Relaxed structures: P-3m1 MgCl2(0001) on I-42d CuGaS2(101)

8 cells of MgCl2(0001) on 3 of CuGaS2(101), with [1-100] along [11-1]; the film is strained by +2.9% and +0.2% in the plane and −0.9% along its normal. The learned potential PET-MAD placed the film on the substrate, for up to three pairs of terminations. DFT then relaxed up to 6 Å on each side of the interface, with the rest of the substrate held and the rest of the film rigid, and the same atoms of each slab alone.

The interface (64 Cl, 30 Cu, 30 Ga, 32 Mg and 60 S atoms), relaxed in r2SCAN+rVV10:
216
Lattice="-2.6528 5.8653 0 -13.2638 -5.8653 0 0 0 60.48" pbc="T T F"
S -14.59 -0.834 7.418
S -9.284 -0.834 7.418
S -3.979 -0.834 7.418
S -11.998 -3.13 8.405
S -9.345 2.735 8.405
S -4.04 2.735 8.405
Ga -13.644 0.771 8.543
Ga -8.339 0.771 8.543
Ga -3.034 0.771 8.543
Ga -10.619 -1.472 9.097
Ga -5.313 -1.472 9.097
Ga -2.661 4.394 9.097
S -11.863 0.371 9.826
S -6.557 0.371 9.826
S -1.252 0.371 9.826
Cu -13.165 -3.69 10.286
Cu -10.512 2.175 10.286
Cu -5.207 2.175 10.286
S -14.603 -1.992 10.928
S -9.297 -1.992 10.928
S -6.644 3.873 10.928
Cu -13.297 -0.219 11.509
Cu -7.991 -0.219 11.509
Cu -2.686 -0.22 11.509
S -11.937 -4.296 12.12
S -9.284 1.569 12.12
S -3.979 1.569 12.12
Ga -10.611 -2.533 12.71
Ga -7.958 3.332 12.71
Ga -2.653 3.332 12.71
S -11.94 -0.767 13.301
S -6.634 -0.767 13.301
S -3.982 5.098 13.301
Ga -13.264 -4.866 13.893
Ga -10.611 0.999 13.893
Ga -5.306 0.999 13.893
S -9.285 -3.099 14.486
S -6.632 2.767 14.486
S -1.326 2.767 14.486
Cu -13.264 -1.333 15.076
Cu -7.958 -1.333 15.076
Cu -5.306 4.532 15.076
S -14.588 0.433 15.667
S -9.282 0.433 15.667
S -3.977 0.433 15.667
Cu -10.611 -3.666 16.259
Cu -7.958 2.199 16.259
Cu -2.653 2.199 16.259
S -11.937 -1.901 16.848
S -6.632 -1.901 16.848
S -3.979 3.964 16.848
Ga -10.611 -0.134 17.442
Ga -5.306 -0.134 17.442
Ga -2.653 5.732 17.442
S -11.94 1.633 18.033
S -6.634 1.633 18.033
S -1.329 1.633 18.033
Ga -13.264 -2.466 18.625
Ga -7.958 -2.466 18.625
Ga -5.306 3.399 18.625
S -14.59 -0.699 19.218
S -9.285 -0.699 19.218
S -3.979 -0.699 19.218
Cu -13.264 1.066 19.808
Cu -7.958 1.066 19.808
Cu -2.653 1.066 19.808
S -11.935 -3.033 20.399
S -9.282 2.832 20.399
S -3.977 2.832 20.399
Cu -10.611 -1.267 20.99
Cu -5.306 -1.267 20.99
Cu -2.653 4.599 20.99
S -11.937 0.499 21.58
S -6.632 0.499 21.58
S -1.326 0.499 21.58
Ga -13.264 -3.599 22.173
Ga -10.611 2.266 22.173
Ga -5.306 2.266 22.173
S -14.593 -1.833 22.765
S -9.287 -1.833 22.765
S -6.634 4.032 22.765
Ga -13.264 -0.067 23.356
Ga -7.958 -0.067 23.356
Ga -2.653 -0.067 23.356
S -11.937 -4.165 23.95
S -9.285 1.701 23.95
S -3.979 1.701 23.95
Cu -10.611 -2.4 24.539
Cu -7.958 3.466 24.539
Cu -2.653 3.466 24.539
S -11.929 -0.632 25.124
S -6.622 -0.63 25.126
S -3.972 5.233 25.125
Cu -13.258 -4.736 25.724
Cu -10.605 1.129 25.725
Cu -5.296 1.132 25.732
S -9.279 -2.971 26.296
S -6.627 2.9 26.299
S -1.321 2.896 26.296
Ga -13.256 -1.218 26.891
Ga -7.95 -1.218 26.89
Ga -5.298 4.652 26.895
S -14.553 0.582 27.471
S -9.241 0.587 27.469
S -3.935 0.59 27.481
Ga -10.513 -3.56 28.15
Ga -7.862 2.316 28.153
Ga -2.551 2.322 28.155
S -11.83 -1.706 28.647
S -6.543 -1.708 28.659
S -3.881 4.166 28.659
Cu -10.874 0.371 28.928
Cu -5.575 0.371 28.935
Cu -0.269 0.378 28.938
Cu -13.298 -2.864 29.663
Cu -8.015 -2.888 29.658
Cu -5.348 2.995 29.666
S -9.605 -4.216 30.092
S -6.943 1.675 30.093
S -1.629 1.688 30.098
Cl -12.179 -4.122 32.999
Cl -5.549 -1.196 33.026
Cl -11.833 -0.468 33.022
Cl -1.908 3.943 33.021
Cl -8.841 -2.638 33.077
Cl -2.236 0.223 33.071
Cl -8.555 0.993 33.069
Cl -5.185 2.465 33.056
Mg -10.965 -2.412 34.379
Mg -7.643 -0.944 34.421
Mg -13.945 -0.218 34.352
Mg -4.323 0.5 34.403
Mg -10.631 1.246 34.413
Mg -1.012 1.977 34.356
Mg -7.317 2.716 34.374
Mg -3.986 4.173 34.421
Cl -10.09 -4.375 35.724
Cl -13.067 -2.174 35.714
Cl -0.109 0.038 35.731
Cl -6.421 0.766 35.744
Cl -3.092 2.221 35.744
Cl -6.749 -2.898 35.755
Cl -3.453 -1.456 35.754
Cl -9.761 -0.708 35.763
Cl -12.177 -4.1 38.816
Cl -8.861 -2.634 38.816
Cl -5.545 -1.167 38.816
Cl -11.845 -0.434 38.816
Cl -2.229 0.299 38.816
Cl -8.529 1.032 38.816
Cl -5.213 2.499 38.816
Cl -1.897 3.965 38.816
Mg -10.96 -2.387 40.161
Mg -7.644 -0.921 40.161
Mg -13.944 -0.188 40.161
Mg -4.328 0.546 40.161
Mg -10.629 1.279 40.161
Mg -1.012 2.012 40.161
Mg -7.312 2.745 40.161
Mg -3.997 4.211 40.161
Cl -10.076 -4.341 41.507
Cl -6.76 -2.875 41.507
Cl -13.06 -2.142 41.507
Cl -3.444 -1.409 41.507
Cl -9.745 -0.675 41.507
Cl -0.128 0.058 41.507
Cl -6.429 0.791 41.507
Cl -3.113 2.257 41.507
Cl -12.177 -4.1 44.61
Cl -8.861 -2.634 44.61
Cl -5.545 -1.167 44.61
Cl -11.845 -0.434 44.61
Cl -2.229 0.299 44.61
Cl -8.529 1.032 44.61
Cl -5.213 2.499 44.61
Cl -1.897 3.965 44.61
Mg -10.96 -2.387 45.955
Mg -7.644 -0.921 45.955
Mg -13.944 -0.188 45.955
Mg -4.328 0.546 45.955
Mg -10.629 1.279 45.955
Mg -1.012 2.012 45.955
Mg -7.312 2.745 45.955
Mg -3.997 4.211 45.955
Cl -10.076 -4.341 47.301
Cl -6.76 -2.875 47.301
Cl -13.06 -2.142 47.301
Cl -3.444 -1.409 47.301
Cl -9.745 -0.675 47.301
Cl -0.128 0.058 47.301
Cl -6.429 0.791 47.301
Cl -3.113 2.257 47.301
Cl -12.181 -4.076 50.386
Cl -8.865 -2.61 50.386
Cl -5.549 -1.144 50.386
Cl -11.849 -0.411 50.386
Cl -2.233 0.322 50.386
Cl -8.533 1.056 50.386
Cl -5.217 2.522 50.386
Cl -1.901 3.988 50.386
Mg -10.965 -2.363 51.731
Mg -7.649 -0.897 51.731
Mg -13.95 -0.163 51.731
Mg -4.333 0.57 51.731
Mg -10.634 1.303 51.731
Mg -1.017 2.036 51.731
Mg -7.318 2.769 51.731
Mg -4.002 4.236 51.731
Cl -10.079 -4.316 53.088
Cl -6.763 -2.85 53.088
Cl -13.063 -2.116 53.088
Cl -3.447 -1.383 53.088
Cl -9.747 -0.65 53.088
Cl -0.131 0.083 53.088
Cl -6.431 0.816 53.088
Cl -3.115 2.283 53.088

The strained slab of P-3m1 MgCl2(0001) alone (64 Cl and 32 Mg atoms), relaxed in r2SCAN+rVV10:
96
Lattice="-2.6528 5.8653 0 -13.2638 -5.8653 0 0 0 33.6" pbc="T T F"
Cl -12.178 -4.146 6.776
Cl -8.861 -2.681 6.777
Cl -5.546 -1.215 6.776
Cl -11.847 -0.481 6.777
Cl -2.231 0.251 6.778
Cl -8.531 0.984 6.779
Cl -5.214 2.451 6.777
Cl -1.898 3.918 6.778
Mg -10.962 -2.433 8.132
Mg -7.646 -0.967 8.132
Mg -13.947 -0.232 8.132
Mg -4.331 0.5 8.132
Mg -10.631 1.233 8.131
Mg -1.015 1.966 8.131
Mg -7.314 2.699 8.132
Mg -3.999 4.165 8.132
Cl -10.075 -4.386 9.476
Cl -6.76 -2.922 9.476
Cl -13.06 -2.186 9.475
Cl -3.445 -1.454 9.476
Cl -9.745 -0.719 9.477
Cl -0.129 0.012 9.476
Cl -6.429 0.745 9.477
Cl -3.113 2.212 9.476
Cl -12.173 -4.108 12.551
Cl -8.857 -2.642 12.551
Cl -5.541 -1.176 12.551
Cl -11.842 -0.442 12.551
Cl -2.225 0.291 12.551
Cl -8.526 1.024 12.551
Cl -5.21 2.49 12.551
Cl -1.894 3.957 12.551
Mg -10.957 -2.396 13.897
Mg -7.641 -0.929 13.897
Mg -13.941 -0.196 13.897
Mg -4.325 0.537 13.897
Mg -10.625 1.27 13.897
Mg -1.009 2.003 13.897
Mg -7.309 2.737 13.897
Mg -3.993 4.203 13.897
Cl -10.073 -4.35 15.243
Cl -6.757 -2.883 15.243
Cl -13.057 -2.15 15.243
Cl -3.441 -1.417 15.243
Cl -9.741 -0.684 15.243
Cl -0.125 0.049 15.243
Cl -6.425 0.782 15.243
Cl -3.109 2.249 15.243
Cl -12.173 -4.108 18.346
Cl -8.857 -2.642 18.346
Cl -5.541 -1.176 18.346
Cl -11.842 -0.442 18.346
Cl -2.225 0.291 18.346
Cl -8.526 1.024 18.346
Cl -5.21 2.49 18.346
Cl -1.894 3.957 18.346
Mg -10.957 -2.396 19.691
Mg -7.641 -0.929 19.691
Mg -13.941 -0.196 19.691
Mg -4.325 0.537 19.691
Mg -10.625 1.27 19.691
Mg -1.009 2.003 19.691
Mg -7.309 2.737 19.691
Mg -3.993 4.203 19.691
Cl -10.073 -4.35 21.037
Cl -6.757 -2.883 21.037
Cl -13.057 -2.15 21.037
Cl -3.441 -1.417 21.037
Cl -9.741 -0.684 21.037
Cl -0.125 0.049 21.037
Cl -6.425 0.782 21.037
Cl -3.109 2.249 21.037
Cl -12.177 -4.085 24.122
Cl -8.861 -2.619 24.122
Cl -5.545 -1.152 24.122
Cl -11.846 -0.419 24.122
Cl -2.229 0.314 24.122
Cl -8.53 1.047 24.122
Cl -5.214 2.514 24.122
Cl -1.898 3.98 24.122
Mg -10.962 -2.371 25.466
Mg -7.646 -0.905 25.466
Mg -13.946 -0.172 25.466
Mg -4.33 0.561 25.466
Mg -10.63 1.294 25.466
Mg -1.014 2.028 25.466
Mg -7.314 2.761 25.466
Mg -3.998 4.227 25.466
Cl -10.075 -4.324 26.824
Cl -6.759 -2.858 26.824
Cl -13.06 -2.125 26.824
Cl -3.443 -1.392 26.824
Cl -9.744 -0.659 26.824
Cl -0.127 0.075 26.824
Cl -6.428 0.808 26.824
Cl -3.112 2.274 26.824

The interface (64 Cl, 30 Cu, 30 Ga, 32 Mg and 60 S atoms), relaxed in r2SCAN+rVV10:
216
Lattice="-2.6528 5.8653 0 -13.2638 -5.8653 0 0 0 60.48" pbc="T T F"
S -12.258 1.563 7.397
S -6.952 1.563 7.397
S -1.647 1.563 7.397
Cu -13.337 -5.598 7.951
Cu -10.684 0.267 7.951
Cu -5.378 0.267 7.951
Cu -13.569 -3.011 8.603
Cu -8.263 -3.011 8.603
Cu -5.611 2.854 8.603
S -14.495 -0.915 8.903
S -9.19 -0.915 8.903
S -3.884 -0.915 8.903
Ga -13.179 0.956 9.354
Ga -7.873 0.956 9.354
Ga -2.568 0.956 9.354
S -11.903 -3.18 10.06
S -9.251 2.685 10.06
S -3.945 2.685 10.06
Ga -10.619 -1.379 10.649
Ga -5.313 -1.379 10.649
Ga -2.66 4.486 10.649
S -11.946 0.38 11.234
S -6.64 0.38 11.234
S -1.335 0.38 11.234
Cu -13.263 -3.727 11.811
Cu -10.61 2.138 11.811
Cu -5.305 2.138 11.811
S -14.588 -1.967 12.41
S -9.282 -1.967 12.41
S -6.629 3.899 12.41
Cu -13.264 -0.2 13.002
Cu -7.958 -0.2 13.002
Cu -2.653 -0.2 13.002
S -11.937 -4.301 13.591
S -9.285 1.565 13.591
S -3.979 1.565 13.591
Ga -10.611 -2.533 14.185
Ga -7.958 3.332 14.185
Ga -2.653 3.332 14.185
S -11.94 -0.767 14.776
S -6.634 -0.767 14.776
S -3.982 5.098 14.776
Ga -13.264 -4.866 15.368
Ga -10.611 0.999 15.368
Ga -5.306 0.999 15.368
S -9.285 -3.099 15.962
S -6.632 2.767 15.962
S -1.326 2.767 15.962
Cu -13.264 -1.333 16.551
Cu -7.958 -1.333 16.551
Cu -5.306 4.532 16.551
S -14.588 0.433 17.142
S -9.282 0.433 17.142
S -3.977 0.433 17.142
Cu -10.611 -3.666 17.734
Cu -7.958 2.199 17.734
Cu -2.653 2.199 17.734
S -11.937 -1.901 18.323
S -6.632 -1.901 18.323
S -3.979 3.964 18.323
Ga -10.611 -0.134 18.917
Ga -5.306 -0.134 18.917
Ga -2.653 5.732 18.917
S -11.94 1.633 19.508
S -6.634 1.633 19.508
S -1.329 1.633 19.508
Ga -13.264 -2.466 20.1
Ga -7.958 -2.466 20.1
Ga -5.306 3.399 20.1
S -14.59 -0.699 20.693
S -9.285 -0.699 20.693
S -3.979 -0.699 20.693
Cu -13.264 1.066 21.283
Cu -7.958 1.066 21.283
Cu -2.653 1.066 21.283
S -11.935 -3.033 21.874
S -9.282 2.832 21.874
S -3.977 2.832 21.874
Cu -10.611 -1.267 22.466
Cu -5.306 -1.267 22.466
Cu -2.653 4.599 22.466
S -11.937 0.499 23.055
S -6.632 0.499 23.055
S -1.326 0.499 23.055
Ga -13.264 -3.599 23.649
Ga -10.611 2.266 23.649
Ga -5.306 2.266 23.649
S -14.593 -1.833 24.24
S -9.287 -1.833 24.24
S -6.634 4.032 24.24
Ga -13.253 -0.072 24.829
Ga -7.945 -0.074 24.832
Ga -2.64 -0.073 24.831
S -11.93 -4.176 25.423
S -9.275 1.689 25.423
S -3.969 1.692 25.424
Cu -10.612 -2.397 26.034
Cu -7.956 3.465 26.035
Cu -2.648 3.469 26.04
S -11.94 -0.624 26.607
S -6.63 -0.626 26.611
S -3.979 5.243 26.611
Cu -13.171 -4.791 27.26
Cu -10.516 1.066 27.256
Cu -5.213 1.071 27.256
S -14.489 -2.975 27.727
S -9.188 -2.987 27.715
S -6.537 2.883 27.724
Ga -13.251 -1.119 28.44
Ga -7.947 -1.142 28.434
Ga -2.642 -1.134 28.437
Ga -10.956 -3.372 29.011
Ga -8.309 2.47 29.008
Ga -2.997 2.48 29.01
S -14.632 0.536 29.137
S -9.326 0.512 29.127
S -4.023 0.523 29.129
S -6.616 -1.782 30.106
S -11.876 -1.721 30.089
S -3.931 4.119 30.092
Cl -9.252 -1.736 33.019
Cl -12.247 0.465 33.028
Cl -2.621 1.202 33.044
Cl -8.904 1.925 33.044
Cl -12.578 -3.244 33.09
Cl -5.924 -0.247 33.085
Cl -5.63 3.392 33.085
Cl -2.268 4.855 33.081
Mg -8.369 -3.691 34.369
Mg -5.056 -2.221 34.43
Mg -11.348 -1.497 34.375
Mg -1.735 -0.757 34.401
Mg -8.036 -0.023 34.399
Mg -14.33 0.699 34.432
Mg -4.725 1.448 34.43
Mg -1.402 2.899 34.429
Cl -10.449 -3.439 35.748
Cl -7.166 -1.984 35.746
Cl -10.141 0.219 35.73
Cl -13.429 -1.247 35.763
Cl -3.828 -0.502 35.77
Cl -0.529 0.941 35.777
Cl -6.835 1.687 35.781
Cl -3.503 3.154 35.767
Cl -12.567 -3.161 38.835
Cl -9.251 -1.695 38.835
Cl -5.935 -0.228 38.835
Cl -12.236 0.505 38.835
Cl -2.619 1.238 38.835
Cl -8.92 1.971 38.835
Cl -5.604 3.437 38.835
Cl -2.288 4.904 38.835
Mg -11.682 -5.114 40.18
Mg -8.366 -3.648 40.18
Mg -5.05 -2.181 40.18
Mg -11.351 -1.448 40.18
Mg -1.735 -0.715 40.18
Mg -8.035 0.018 40.18
Mg -4.719 1.484 40.18
Mg -1.403 2.951 40.18
Cl -10.467 -3.402 41.526
Cl -7.151 -1.936 41.526
Cl -13.451 -1.203 41.526
Cl -3.835 -0.47 41.526
Cl -10.135 0.264 41.526
Cl -0.519 0.997 41.526
Cl -6.819 1.73 41.526
Cl -3.503 3.196 41.526
Cl -12.567 -3.161 44.629
Cl -9.251 -1.695 44.629
Cl -5.935 -0.228 44.629
Cl -12.236 0.505 44.629
Cl -2.619 1.238 44.629
Cl -8.92 1.971 44.629
Cl -5.604 3.437 44.629
Cl -2.288 4.904 44.629
Mg -11.682 -5.114 45.974
Mg -8.366 -3.648 45.974
Mg -5.05 -2.181 45.974
Mg -11.351 -1.448 45.974
Mg -1.735 -0.715 45.974
Mg -8.035 0.018 45.974
Mg -4.719 1.484 45.974
Mg -1.403 2.951 45.974
Cl -10.467 -3.402 47.32
Cl -7.151 -1.936 47.32
Cl -13.451 -1.203 47.32
Cl -3.835 -0.47 47.32
Cl -10.135 0.264 47.32
Cl -0.519 0.997 47.32
Cl -6.819 1.73 47.32
Cl -3.503 3.196 47.32
Cl -12.571 -3.138 50.405
Cl -9.255 -1.671 50.405
Cl -5.939 -0.205 50.405
Cl -12.24 0.528 50.405
Cl -2.623 1.261 50.405
Cl -8.924 1.995 50.405
Cl -5.608 3.461 50.405
Cl -2.292 4.927 50.405
Mg -11.688 -5.09 51.749
Mg -8.372 -3.624 51.749
Mg -5.056 -2.157 51.749
Mg -11.356 -1.424 51.749
Mg -1.74 -0.691 51.749
Mg -8.04 0.042 51.749
Mg -4.724 1.509 51.749
Mg -1.408 2.975 51.749
Cl -10.469 -3.377 53.107
Cl -7.153 -1.911 53.107
Cl -13.454 -1.178 53.107
Cl -3.837 -0.445 53.107
Cl -10.138 0.289 53.107
Cl -0.521 1.022 53.107
Cl -6.822 1.755 53.107
Cl -3.506 3.221 53.107
